Relaxed structures from a DFT study of Pt(MeCp)Me3 adsorbed on bare C54-TiSi2(001)

They can include metastable forms and reference structures, such as a clean host or a free molecule. Learned potentials proposed many of the starting structures, and made any amorphous part.

A slab (C9H16PtSi64Ti32), relaxed in r2SCAN+rVV10 with the first 48 atoms held:
122
Lattice="12.5473 0 0 -1.763 12.492 0 0 0 27" pbc="T T F"
Si 4.962 0.254 5
Ti 2.242 0.781 5
Si 12.07 1.307 5
Si 9.447 1.816 5
Ti 6.727 2.342 5
Si 4.008 2.869 5
Si 1.384 3.377 5
Ti 11.212 3.904 5
Si 8.493 4.43 5
Si 5.869 4.939 5
Ti 3.15 5.465 5
Si 0.43 5.992 5
Si 10.354 6.5 5
Ti 7.635 7.027 5
Si 4.915 7.553 5
Si 2.292 8.062 5
Ti -0.428 8.588 5
Si 9.4 9.115 5
Si 6.776 9.623 5
Ti 4.057 10.15 5
Si 1.337 10.676 5
Si -1.286 11.184 5
Ti 8.542 11.711 5
Si 5.822 12.238 5
Ti 0 0 7.127
Si 9.828 0.527 7.127
Si 7.204 1.035 7.127
Ti 4.485 1.562 7.127
Si 1.765 2.088 7.127
Si 11.689 2.596 7.127
Ti 8.97 3.123 7.127
Si 6.25 3.65 7.127
Si 3.627 4.158 7.127
Ti 0.907 4.684 7.127
Si 10.735 5.211 7.127
Si 8.112 5.719 7.127
Ti 5.392 6.246 7.127
Si 2.673 6.773 7.127
Si 0.049 7.281 7.127
Ti 9.877 7.808 7.127
Si 7.157 8.334 7.127
Si 4.534 8.842 7.127
Ti 1.815 9.369 7.127
Si -0.905 9.896 7.127
Si 9.019 10.404 7.127
Ti 6.299 10.931 7.127
Si 3.58 11.457 7.127
Si 0.956 11.965 7.127
Si 9.896 4.195 9.235
Ti -0.88 6.25 9.238
Ti 8.103 9.359 9.243
Si 9.905 11.403 9.24
Si 3.553 0.537 9.316
Si 0.897 1.077 9.333
Ti 10.736 1.554 9.329
Si 8.047 2.081 9.252
Si 5.391 2.591 9.298
Ti 2.706 3.123 9.309
Ti 7.195 4.684 9.335
Si 4.476 5.204 9.289
Si 1.827 5.712 9.263
Si 8.932 6.82 9.278
Si 6.316 7.308 9.251
Ti 3.604 7.815 9.296
Si 0.894 8.335 9.27
Si 10.832 8.805 9.277
Si 5.359 9.9 9.263
Si 2.736 10.424 9.287
Ti 0.019 10.927 9.265
Si 7.252 11.898 9.267
Ti 4.53 12.479 9.293
Si 0 3.644 9.398
Si 11.318 0.037 11.331
Ti 8.652 0.754 11.327
Si 10.358 3.115 11.329
Si 6.062 1.41 11.36
Si 3.027 1.725 11.423
Si 7.843 3.234 11.393
Si 2.036 4.489 11.355
Ti 9.365 5.516 11.369
Si 6.63 6.159 11.356
Si 4.084 6.405 11.392
Ti 1.406 7.032 11.394
Si 11.213 7.494 11.413
Si 8.537 8.163 11.448
Ti 5.803 8.597 11.404
Si 3.099 9.233 11.388
Si 0.558 9.551 11.368
Ti 10.418 10.113 11.395
Si 5.167 11.132 11.362
Si -0.465 12.274 11.384
Ti 4.934 3.874 11.479
Si -0.502 5.133 11.483
Si 7.712 10.549 11.472
Ti 2.274 11.753 11.484
Ti 0.353 2.367 11.946
Pt 4.676 1.519 13.248
H 4.099 4.31 13.339
H 1.617 11.419 13.345
H 5.876 4.044 13.513
C 4.879 3.603 13.714
C 2.458 12.01 13.806
H 3.319 11.346 13.919
H 1.279 0.273 14.031
H 11.174 0.698 13.975
C 0.789 1.233 14.018
C 11.941 1.457 13.975
C 1.427 2.491 14.126
C 11.727 2.855 14.06
H 10.766 3.345 14.122
C 0.434 3.501 14.189
H 1.597 5.311 14.178
H 2.488 2.651 14.252
H -0.147 5.569 14.328
C 0.675 4.91 14.61
H 4.771 3.665 14.796
H 2.049 12.169 14.808
H 6.379 0.379 15.025
C 5.907 1.361 14.979
H 6.679 2.132 14.954
H 0.78 4.947 15.699
H 5.304 1.501 15.881

A slab (C9H16PtSi64Ti32), relaxed in rev-vdW-DF2 with the first 48 atoms held:
122
Lattice="12.6175 0 0 -1.7729 12.5619 0 0 0 27.1512" pbc="T T F"
Si 4.99 0.255 5.028
Ti 2.255 0.785 5.028
Si 12.138 1.314 5.028
Si 9.5 1.826 5.028
Ti 6.765 2.355 5.028
Si 4.03 2.885 5.028
Si 1.392 3.396 5.028
Ti 11.275 3.926 5.028
Si 8.541 4.455 5.028
Si 5.902 4.967 5.028
Ti 3.168 5.496 5.028
Si 0.432 6.026 5.028
Si 10.412 6.536 5.028
Ti 7.678 7.066 5.028
Si 4.942 7.595 5.028
Si 2.305 8.107 5.028
Ti -0.43 8.636 5.028
Si 9.453 9.166 5.028
Si 6.814 9.677 5.028
Ti 4.08 10.207 5.028
Si 1.344 10.736 5.028
Si -1.293 11.247 5.028
Ti 8.59 11.777 5.028
Si 5.855 12.306 5.028
Ti 0 0 7.167
Si 9.883 0.53 7.167
Si 7.244 1.041 7.167
Ti 4.51 1.571 7.167
Si 1.775 2.1 7.167
Si 11.755 2.611 7.167
Ti 9.02 3.141 7.167
Si 6.285 3.67 7.167
Si 3.647 4.181 7.167
Ti 0.912 4.71 7.167
Si 10.795 5.24 7.167
Si 8.157 5.751 7.167
Ti 5.422 6.281 7.167
Si 2.688 6.811 7.167
Si 0.049 7.322 7.167
Ti 9.932 7.852 7.167
Si 7.197 8.381 7.167
Si 4.559 8.892 7.167
Ti 1.825 9.421 7.167
Si -0.91 9.951 7.167
Si 9.069 10.462 7.167
Ti 6.334 10.992 7.167
Si 3.6 11.521 7.167
Si 0.961 12.032 7.167
Ti 6.287 0.016 9.341
Si 0.923 1.036 9.285
Si 8.089 2.096 9.292
Si -0.018 3.681 9.301
Si 9.935 4.185 9.3
Si 1.874 5.7 9.324
Ti 11.72 6.27 9.348
Si 8.991 6.856 9.309
Si 6.314 7.376 9.286
Ti 3.625 7.844 9.273
Si 0.916 8.337 9.294
Si 10.877 8.873 9.306
Ti 8.143 9.428 9.303
Si 5.382 10.002 9.318
Si 9.927 11.501 9.291
Si 7.267 11.995 9.316
Si 3.612 0.565 9.426
Ti 10.813 1.572 9.381
Ti 2.708 3.126 9.368
Ti 7.233 4.732 9.375
Si 4.528 5.213 9.411
Si 2.754 10.438 9.352
Ti 0.028 10.966 9.361
Si 5.411 2.615 9.561
Si 11.341 0.071 11.433
Ti 8.713 0.799 11.407
Ti 0.362 2.329 11.402
Si 7.657 3.193 11.407
Si -0.386 4.845 11.437
Ti 9.451 5.539 11.38
Si 6.714 6.258 11.388
Si 4.073 6.625 11.45
Ti 1.35 7.002 11.43
Si 11.179 7.655 11.448
Ti 5.85 8.709 11.434
Si 0.572 9.469 11.401
Ti 10.437 10.188 11.416
Si -0.527 12.451 11.39
Si 10.26 3.085 11.469
Si 2.303 4.519 11.487
Si 8.578 8.144 11.496
Si 3.152 9.058 11.484
Si 7.713 10.707 11.476
Si 5.138 11.281 11.461
Ti 2.26 11.692 11.521
Si 3.032 1.778 11.603
Si 6.095 1.123 11.729
Ti 5.074 4.173 11.988
H 1.089 11.507 13.256
H 2.855 11.002 13.442
Pt 4.44 1.203 13.489
C 2.077 11.754 13.738
C 6.113 5.264 13.927
C 4.707 5.549 13.965
H 6.905 6.013 13.969
H 4.272 6.545 13.988
H 7.831 2.32 14.108
C 6.315 3.885 14.126
C 4.02 4.344 14.141
C 4.991 3.255 14.327
H 8.46 3.974 14.296
H 2.954 4.253 14.323
H 1.915 0.749 14.498
C 7.625 3.306 14.555
H 4.498 12.104 14.733
C 2.729 1.416 14.823
H 2.342 2.442 14.843
H 1.899 11.562 14.801
C 5.771 0.466 15.059
H 6.536 1.198 15.327
H 4.896 2.736 15.29
H 7.631 3.174 15.652
H 3.039 1.13 15.841
H 5.155 0.252 15.947

A slab (C9H16PtSi64Ti32), relaxed in vdW-DF2 with the first 48 atoms held:
122
Lattice="12.8861 0 0 -1.8106 12.8293 0 0 0 27.729" pbc="T T F"
Si 5.096 0.261 5.135
Ti 2.303 0.802 5.135
Si 12.396 1.342 5.135
Si 9.702 1.865 5.135
Ti 6.909 2.405 5.135
Si 4.116 2.946 5.135
Si 1.421 3.468 5.135
Ti 11.515 4.009 5.135
Si 8.722 4.55 5.135
Si 6.028 5.072 5.135
Ti 3.235 5.613 5.135
Si 0.442 6.154 5.135
Si 10.634 6.676 5.135
Ti 7.841 7.217 5.135
Si 5.048 7.757 5.135
Si 2.354 8.28 5.135
Ti -0.44 8.82 5.135
Si 9.654 9.361 5.135
Si 6.959 9.883 5.135
Ti 4.166 10.424 5.135
Si 1.373 10.964 5.135
Si -1.321 11.486 5.135
Ti 8.773 12.027 5.135
Si 5.979 12.568 5.135
Ti 0 0 7.319
Si 10.093 0.541 7.319
Si 7.399 1.063 7.319
Ti 4.606 1.604 7.319
Si 1.813 2.144 7.319
Si 12.005 2.666 7.319
Ti 9.212 3.207 7.319
Si 6.419 3.749 7.319
Si 3.725 4.27 7.319
Ti 0.931 4.811 7.319
Si 11.025 5.352 7.319
Si 8.331 5.873 7.319
Ti 5.538 6.415 7.319
Si 2.745 6.956 7.319
Si 0.05 7.478 7.319
Ti 10.144 8.019 7.319
Si 7.35 8.559 7.319
Si 4.656 9.081 7.319
Ti 1.864 9.622 7.319
Si -0.929 10.163 7.319
Si 9.262 10.685 7.319
Ti 6.469 11.226 7.319
Si 3.677 11.766 7.319
Si 0.982 12.288 7.319
Si 10.259 4.195 9.448
Si 1.863 5.864 9.448
Si 6.406 7.474 9.447
Ti 6.421 0 9.549
Si 0.941 1.045 9.47
Ti 11.07 1.612 9.51
Si 8.388 2.121 9.5
Si 5.441 2.855 9.524
Ti 2.748 3.191 9.508
Si -0.046 3.818 9.504
Ti 7.484 4.783 9.485
Si 9.399 6.808 9.486
Si 1.016 8.532 9.485
Si 10.958 9.153 9.501
Si 5.538 10.211 9.481
Ti -0.014 11.246 9.499
Si 10.043 11.859 9.483
Si 7.455 12.235 9.508
Si 4.768 5.223 9.646
Ti -0.879 6.441 9.595
Ti 3.733 8 9.564
Ti 8.3 9.596 9.584
Si 2.727 10.684 9.588
Si 3.794 0.672 9.664
Si 6.99 2.885 11.377
Si 7.953 7.133 11.353
Si -0.464 8.9 11.418
Ti 0.585 2.481 11.547
Si 2.455 4.763 11.549
Ti 8.844 0.791 11.625
Ti 9.773 5.306 11.604
Ti 1.507 7.181 11.621
Ti 5.952 8.79 11.575
Ti 10.539 10.63 11.603
Si -0.464 12.712 11.579
Si 4.384 6.409 11.707
Si 3.006 9.436 11.688
Si 5.011 11.261 11.664
Si -0.002 4.967 11.773
Si 7.493 11.072 11.76
Ti 2.386 12.052 11.75
Si 11.748 0.437 11.893
Si 3.091 1.641 11.855
Si 10.764 2.557 12.105
Si 6.401 0.677 12.466
Si 11.72 6.831 12.498
Si 8.572 9.199 12.532
Ti 6.598 5.356 12.603
H 1.625 11.202 13.564
Pt 4.408 1.064 13.865
C 1.928 11.871 14.396
H 7.923 2.3 14.555
C 7.9 5.748 14.636
H 8.938 6.054 14.64
C 6.773 6.628 14.64
H 6.817 7.705 14.618
H 1.824 1.659 14.706
H 9.321 3.364 14.745
C 7.429 4.407 14.767
C 6.002 4.466 14.806
C 5.599 5.829 14.755
H 4.586 6.191 14.824
H 5.341 3.621 14.893
H 2.729 11.381 14.943
H 2.889 3.051 15.02
H 1.046 12.014 15.016
C 2.806 1.963 15.078
C 8.287 3.201 15.052
H 6.435 0.366 15.648
C 5.509 0.925 15.779
H 2.92 1.639 16.112
H 5.729 1.932 16.131
H 8.285 3 16.129
H 4.872 0.423 16.506

A slab (C9H16PtSi64Ti32), relaxed in optB88-vdW with the first 48 atoms held:
122
Lattice="12.6778 0 0 -1.7814 12.6219 0 0 0 27.2808" pbc="T T F"
Si 5.014 0.257 5.052
Ti 2.265 0.789 5.052
Si 12.195 1.321 5.052
Si 9.545 1.835 5.052
Ti 6.797 2.366 5.052
Si 4.05 2.899 5.052
Si 1.398 3.412 5.052
Ti 11.329 3.945 5.052
Si 8.581 4.476 5.052
Si 5.93 4.99 5.052
Ti 3.183 5.522 5.052
Si 0.434 6.054 5.052
Si 10.462 6.568 5.052
Ti 7.714 7.1 5.052
Si 4.966 7.632 5.052
Si 2.316 8.146 5.052
Ti -0.433 8.677 5.052
Si 9.498 9.21 5.052
Si 6.847 9.723 5.052
Ti 4.099 10.256 5.052
Si 1.351 10.787 5.052
Si -1.299 11.3 5.052
Ti 8.631 11.833 5.052
Si 5.883 12.365 5.052
Ti 0 0 7.201
Si 9.93 0.532 7.201
Si 7.279 1.046 7.201
Ti 4.532 1.578 7.201
Si 1.783 2.11 7.201
Si 11.811 2.623 7.201
Ti 9.063 3.156 7.201
Si 6.315 3.688 7.201
Si 3.665 4.201 7.201
Ti 0.916 4.733 7.201
Si 10.847 5.265 7.201
Si 8.196 5.779 7.201
Ti 5.448 6.311 7.201
Si 2.701 6.843 7.201
Si 0.049 7.357 7.201
Ti 9.98 7.889 7.201
Si 7.231 8.421 7.201
Si 4.581 8.934 7.201
Ti 1.834 9.466 7.201
Si -0.914 9.999 7.201
Si 9.113 10.512 7.201
Ti 6.364 11.045 7.201
Si 3.617 11.576 7.201
Si 0.966 12.089 7.201
Si 0.884 1.065 9.325
Ti 2.647 3.152 9.339
Si 9.991 4.224 9.348
Si 1.873 5.742 9.342
Ti 11.761 6.322 9.318
Si 6.331 7.36 9.333
Si 0.925 8.402 9.338
Ti 8.196 9.467 9.329
Si 5.441 10.037 9.334
Si 9.986 11.538 9.344
Si 7.314 12.033 9.338
Ti 6.338 0.054 9.438
Ti 10.872 1.572 9.41
Si 8.142 2.158 9.362
Si -0.037 3.764 9.352
Ti 7.305 4.734 9.386
Si 4.606 5.083 9.433
Si 9.041 6.9 9.398
Si 10.94 8.887 9.38
Si 2.719 10.544 9.38
Ti 0.01 11.044 9.419
Si 3.652 0.629 9.464
Si 5.372 2.732 9.464
Ti 3.668 7.838 9.466
Ti 8.712 0.761 11.396
Ti 0.328 2.418 11.437
Si 7.071 6.44 11.438
Ti 1.492 7.086 11.443
Ti 5.82 8.703 11.427
Si 5.116 11.217 11.45
Si -0.525 12.597 11.442
Si 11.403 0.036 11.499
Si 10.382 3.046 11.489
Si 2.11 4.533 11.487
Ti 9.546 5.552 11.483
Si 4.25 6.152 11.534
Si 3.094 9.368 11.489
Si 0.536 9.497 11.483
Ti 10.5 10.199 11.47
Si 7.665 10.737 11.539
Si 6.052 1.715 11.588
Si 3.006 1.866 11.623
Si 7.984 3.297 11.619
Si -0.401 5.153 11.564
Si 11.438 7.464 11.623
Ti 2.277 11.864 11.563
Si 8.556 8.399 11.667
Ti 6 4.571 12.775
Pt 4.561 1.358 13.331
H 2.448 11.174 13.486
H 0.912 12.034 13.937
C 2.009 12.09 13.979
H 7.788 6.694 14.242
H 7.166 1.355 14.348
H 5.132 7.154 14.327
H 4.722 12.325 14.348
C 7.019 5.952 14.434
H 9.389 4.481 14.482
C 5.623 6.205 14.515
C 6.269 0.757 14.558
H 2.973 3.053 14.816
C 7.255 4.592 14.801
H 8.637 2.922 14.861
C 4.984 5.005 14.894
C 3.288 2.02 14.986
H 3.917 4.865 15.014
H 2.325 11.964 15.018
H 2.39 1.394 15.056
C 5.985 4.014 15.083
C 8.603 3.995 15.077
H 5.813 3.005 15.421
H 6.017 0.853 15.623
H 3.849 1.943 15.926
H 8.863 4.13 16.137

The free adsorbate (C9H16Pt), relaxed in optB88-vdW:
26
C9H16Pt
Pt 0.324 0.172 -0.375
C -1.731 -0.979 -0.365
C -1.603 -0.352 0.915
C -1.541 -1.049 2.236
C -1.576 1.059 0.704
C -1.714 1.306 -0.705
C -1.812 0.052 -1.36
H -1.8 -2.046 -0.542
H -1.002 -0.45 2.978
H -1.041 -2.02 2.152
H -2.553 -1.228 2.623
H -1.5 1.811 1.481
H -1.739 2.278 -1.182
H -1.915 -0.101 -2.427
C 1.698 -0.716 0.9
H 1.549 -0.302 1.904
H 2.729 -0.532 0.587
H 1.513 -1.796 0.913
C 1.666 1.756 -0.466
H 1.612 2.318 0.473
H 1.382 2.406 -1.301
H 2.691 1.407 -0.617
C 1.449 -0.638 -1.923
H 1.32 -0.017 -2.816
H 2.511 -0.685 -1.668
H 1.082 -1.651 -2.122

A slab (C9H16PtSi64Ti32), relaxed in rev-vdW-DF2 with the first 48 atoms held:
122
Lattice="12.6175 0 0 -1.7729 12.5619 0 0 0 27.1512" pbc="T T F"
Si 4.99 0.255 5.028
Ti 2.255 0.785 5.028
Si 12.138 1.314 5.028
Si 9.5 1.826 5.028
Ti 6.765 2.355 5.028
Si 4.03 2.885 5.028
Si 1.392 3.396 5.028
Ti 11.275 3.926 5.028
Si 8.541 4.455 5.028
Si 5.902 4.967 5.028
Ti 3.168 5.496 5.028
Si 0.432 6.026 5.028
Si 10.412 6.536 5.028
Ti 7.678 7.066 5.028
Si 4.942 7.595 5.028
Si 2.305 8.107 5.028
Ti -0.43 8.636 5.028
Si 9.453 9.166 5.028
Si 6.814 9.677 5.028
Ti 4.08 10.207 5.028
Si 1.344 10.736 5.028
Si -1.293 11.247 5.028
Ti 8.59 11.777 5.028
Si 5.855 12.306 5.028
Ti 0 0 7.167
Si 9.883 0.53 7.167
Si 7.244 1.041 7.167
Ti 4.51 1.571 7.167
Si 1.775 2.1 7.167
Si 11.755 2.611 7.167
Ti 9.02 3.141 7.167
Si 6.285 3.67 7.167
Si 3.647 4.181 7.167
Ti 0.912 4.71 7.167
Si 10.795 5.24 7.167
Si 8.157 5.751 7.167
Ti 5.422 6.281 7.167
Si 2.688 6.811 7.167
Si 0.049 7.322 7.167
Ti 9.932 7.852 7.167
Si 7.197 8.381 7.167
Si 4.559 8.892 7.167
Ti 1.825 9.421 7.167
Si -0.91 9.951 7.167
Si 9.069 10.462 7.167
Ti 6.334 10.992 7.167
Si 3.6 11.521 7.167
Si 0.961 12.032 7.167
Si 8.103 2.099 9.302
Si 5.409 2.611 9.346
Si 9.949 4.214 9.287
Si 4.505 5.235 9.346
Si 1.831 5.74 9.315
Ti -0.882 6.283 9.291
Si 8.988 6.855 9.328
Si 6.346 7.34 9.304
Ti 3.625 7.857 9.345
Si 0.909 8.385 9.322
Si 10.884 8.854 9.326
Ti 8.148 9.412 9.299
Si 5.399 9.954 9.316
Si 2.746 10.479 9.34
Ti 0.02 10.989 9.315
Si 9.966 11.475 9.292
Si 7.286 11.968 9.313
Ti 4.556 12.547 9.342
Si 3.586 0.543 9.367
Si 0.898 1.079 9.383
Ti 10.796 1.564 9.374
Ti 2.721 3.139 9.356
Si 0.004 3.659 9.448
Ti 7.236 4.708 9.376
Si 11.38 0.059 11.398
Ti 8.685 0.761 11.376
Si 6.091 1.415 11.412
Si 10.403 3.11 11.393
Si 2.06 4.503 11.425
Ti 9.422 5.538 11.425
Si 6.676 6.172 11.425
Ti 1.41 7.069 11.445
Si 0.555 9.611 11.439
Ti 10.471 10.177 11.441
Si 5.165 11.185 11.434
Si -0.461 12.339 11.449
Si 3.043 1.747 11.488
Si 7.866 3.269 11.461
Ti 4.958 3.892 11.536
Si -0.5 5.146 11.546
Si 4.106 6.451 11.461
Si 11.268 7.544 11.478
Si 8.6 8.195 11.513
Ti 5.843 8.638 11.454
Si 3.118 9.274 11.458
Si 7.737 10.64 11.525
Ti 2.291 11.823 11.536
Ti 0.352 2.361 12.002
Pt 4.702 1.52 13.315
H 4.106 4.318 13.392
H 1.658 11.449 13.392
H 5.903 4.061 13.558
C 4.9 3.615 13.774
C 2.469 12.076 13.882
H 11.204 0.698 14.027
C 11.988 1.451 14.018
H 1.247 0.231 14.088
C 0.768 1.207 14.066
C 11.793 2.858 14.103
H 3.341 11.428 14.054
C 1.425 2.46 14.176
H 10.832 3.365 14.168
C 0.444 3.489 14.235
H 2.495 2.603 14.316
H 1.648 5.285 14.252
H -0.107 5.578 14.37
C 0.703 4.896 14.667
H 4.8 3.691 14.864
H 1.996 12.251 14.863
C 5.961 1.369 15.038
H 6.738 2.147 14.996
H 6.438 0.38 15.077
H 0.787 4.93 15.767
H 5.365 1.511 15.954

A slab (C9H16PtSi64Ti32), relaxed in vdW-DF2 with the first 48 atoms held:
122
Lattice="12.8861 0 0 -1.8106 12.8293 0 0 0 27.729" pbc="T T F"
Si 5.096 0.261 5.135
Ti 2.303 0.802 5.135
Si 12.396 1.342 5.135
Si 9.702 1.865 5.135
Ti 6.909 2.405 5.135
Si 4.116 2.946 5.135
Si 1.421 3.468 5.135
Ti 11.515 4.009 5.135
Si 8.722 4.55 5.135
Si 6.028 5.072 5.135
Ti 3.235 5.613 5.135
Si 0.442 6.154 5.135
Si 10.634 6.676 5.135
Ti 7.841 7.217 5.135
Si 5.048 7.757 5.135
Si 2.354 8.28 5.135
Ti -0.44 8.82 5.135
Si 9.654 9.361 5.135
Si 6.959 9.883 5.135
Ti 4.166 10.424 5.135
Si 1.373 10.964 5.135
Si -1.321 11.486 5.135
Ti 8.773 12.027 5.135
Si 5.979 12.568 5.135
Ti 0 0 7.319
Si 10.093 0.541 7.319
Si 7.399 1.063 7.319
Ti 4.606 1.604 7.319
Si 1.813 2.144 7.319
Si 12.005 2.666 7.319
Ti 9.212 3.207 7.319
Si 6.419 3.749 7.319
Si 3.725 4.27 7.319
Ti 0.931 4.811 7.319
Si 11.025 5.352 7.319
Si 8.331 5.873 7.319
Ti 5.538 6.415 7.319
Si 2.745 6.956 7.319
Si 0.05 7.478 7.319
Ti 10.144 8.019 7.319
Si 7.35 8.559 7.319
Si 4.656 9.081 7.319
Ti 1.864 9.622 7.319
Si -0.929 10.163 7.319
Si 9.262 10.685 7.319
Ti 6.469 11.226 7.319
Si 3.677 11.766 7.319
Si 0.982 12.288 7.319
Si 8.258 2.154 9.447
Ti 11.002 1.61 9.511
Si 5.527 2.629 9.531
Ti 2.776 3.227 9.513
Si -0.061 3.68 9.549
Si 10.214 4.282 9.502
Ti 7.374 4.79 9.527
Si 1.905 5.827 9.503
Si 6.495 7.453 9.464
Ti 3.703 8.021 9.53
Si 0.922 8.569 9.466
Si 5.505 10.182 9.506
Si 2.883 10.729 9.547
Ti 0.043 11.245 9.516
Si 10.127 11.781 9.52
Si 7.451 12.23 9.465
Ti 4.647 12.807 9.49
Si 3.644 0.617 9.569
Si 0.877 1.188 9.555
Si 4.52 5.316 9.562
Ti -0.859 6.39 9.62
Si 9.222 7.01 9.582
Si 11.056 9.033 9.594
Ti 8.291 9.63 9.655
Ti 8.894 0.86 11.521
Si 0.887 4.715 11.53
Si 6.224 1.395 11.585
Si 10.633 3.116 11.63
Si 7.982 3.276 11.625
Ti 9.525 5.5 11.628
Si 6.578 6.25 11.6
Ti 1.443 7.239 11.594
Ti 5.968 8.756 11.602
Si 0.881 9.779 11.592
Ti 10.695 10.53 11.636
Si 6.443 11.265 11.615
Si -0.548 12.736 11.584
Si 11.55 0.152 11.654
Si 3.109 1.879 11.704
Ti 5.19 3.926 11.734
Si 4.06 6.441 11.69
Si 3.394 9.641 11.679
Ti 2.218 12.109 11.72
Si 8.45 7.733 12.08
Si -1.005 8.347 12.084
Ti 0.365 2.255 12.42
Si 11.942 6.085 12.421
Si 8.294 9.971 12.54
Pt 4.84 1.496 13.549
H 4.243 4.343 13.618
H 1.687 11.694 13.669
H 5.995 4.096 13.967
C 4.992 3.649 14.055
C 2.511 12.278 14.15
H 3.359 11.607 14.289
H 11.203 1.065 14.492
C 12.129 1.616 14.511
H 2.228 4.949 14.492
H 0.794 0.006 14.566
C 0.551 1.057 14.556
C 12.261 3.034 14.597
H 11.45 3.744 14.626
C 1.477 2.132 14.663
C 0.756 3.36 14.712
H 2.545 2.033 14.782
H 0.614 5.504 14.939
H 4.761 3.658 15.119
C 1.34 4.703 15.079
H 2.084 12.487 15.134
C 6.117 1.345 15.332
H 6.875 2.128 15.296
H 6.595 0.366 15.353
H 1.634 4.698 16.134
H 5.507 1.471 16.229

A slab (C9H16PtSi64Ti32), relaxed in optB88-vdW with the first 48 atoms held:
122
Lattice="12.6778 0 0 -1.7814 12.6219 0 0 0 27.2808" pbc="T T F"
Si 5.014 0.257 5.052
Ti 2.265 0.789 5.052
Si 12.195 1.321 5.052
Si 9.545 1.835 5.052
Ti 6.797 2.366 5.052
Si 4.05 2.899 5.052
Si 1.398 3.412 5.052
Ti 11.329 3.945 5.052
Si 8.581 4.476 5.052
Si 5.93 4.99 5.052
Ti 3.183 5.522 5.052
Si 0.434 6.054 5.052
Si 10.462 6.568 5.052
Ti 7.714 7.1 5.052
Si 4.966 7.632 5.052
Si 2.316 8.146 5.052
Ti -0.433 8.677 5.052
Si 9.498 9.21 5.052
Si 6.847 9.723 5.052
Ti 4.099 10.256 5.052
Si 1.351 10.787 5.052
Si -1.299 11.3 5.052
Ti 8.631 11.833 5.052
Si 5.883 12.365 5.052
Ti 0 0 7.201
Si 9.93 0.532 7.201
Si 7.279 1.046 7.201
Ti 4.532 1.578 7.201
Si 1.783 2.11 7.201
Si 11.811 2.623 7.201
Ti 9.063 3.156 7.201
Si 6.315 3.688 7.201
Si 3.665 4.201 7.201
Ti 0.916 4.733 7.201
Si 10.847 5.265 7.201
Si 8.196 5.779 7.201
Ti 5.448 6.311 7.201
Si 2.701 6.843 7.201
Si 0.049 7.357 7.201
Ti 9.98 7.889 7.201
Si 7.231 8.421 7.201
Si 4.581 8.934 7.201
Ti 1.834 9.466 7.201
Si -0.914 9.999 7.201
Si 9.113 10.512 7.201
Ti 6.364 11.045 7.201
Si 3.617 11.576 7.201
Si 0.966 12.089 7.201
Si 8.148 2.111 9.343
Si 9.993 4.239 9.325
Ti -0.888 6.317 9.332
Si 6.378 7.37 9.342
Ti 8.188 9.456 9.332
Si 10.018 11.535 9.331
Si 3.606 0.561 9.415
Si 0.89 1.106 9.407
Ti 10.847 1.572 9.415
Si 5.439 2.626 9.382
Ti 2.738 3.155 9.387
Ti 7.275 4.726 9.43
Si 4.529 5.254 9.381
Si 1.838 5.754 9.358
Si 9.029 6.895 9.369
Ti 3.642 7.893 9.396
Si 0.919 8.42 9.357
Si 10.932 8.892 9.36
Si 5.427 10.004 9.354
Si 2.755 10.534 9.377
Ti 0.019 11.045 9.376
Si 7.321 12.018 9.35
Ti 4.579 12.607 9.393
Si 0.013 3.677 9.506
Si 11.415 0.039 11.449
Ti 8.745 0.758 11.408
Si 6.141 1.453 11.45
Si 10.502 3.156 11.434
Si 3.061 1.786 11.539
Si 7.959 3.265 11.519
Si 2.017 4.493 11.474
Ti 9.464 5.573 11.459
Si 6.69 6.212 11.471
Si 4.127 6.443 11.498
Ti 1.434 7.095 11.473
Si 11.319 7.608 11.53
Ti 5.861 8.674 11.483
Si 3.13 9.36 11.499
Si 0.572 9.605 11.484
Ti 10.529 10.227 11.468
Si 5.228 11.23 11.481
Si -0.489 12.473 11.473
Ti 4.981 3.91 11.57
Si -0.527 5.267 11.647
Si 8.624 8.26 11.577
Si 7.789 10.643 11.599
Ti 2.291 11.885 11.566
Ti 0.368 2.369 12.093
Pt 4.737 1.534 13.352
H 1.621 11.561 13.438
H 4.175 4.349 13.452
H 5.955 4.066 13.658
C 4.948 3.633 13.836
C 2.46 12.147 13.918
H 11.138 0.878 14.107
C 11.986 1.553 14.116
H 3.312 11.471 14.06
H 1.062 0.169 14.191
C 0.677 1.181 14.172
C 11.921 2.971 14.204
C 1.444 2.368 14.289
C 0.562 3.482 14.341
H 11.013 3.563 14.255
H 2.52 2.416 14.424
H 1.922 5.164 14.355
H 0.205 5.611 14.431
C 0.944 4.869 14.756
H 4.809 3.678 14.92
H 2.025 12.329 14.911
H 6.519 0.361 15.049
H 6.808 2.126 15.013
C 6.039 1.346 15.052
H 1.008 4.917 15.854
H 5.464 1.459 15.98
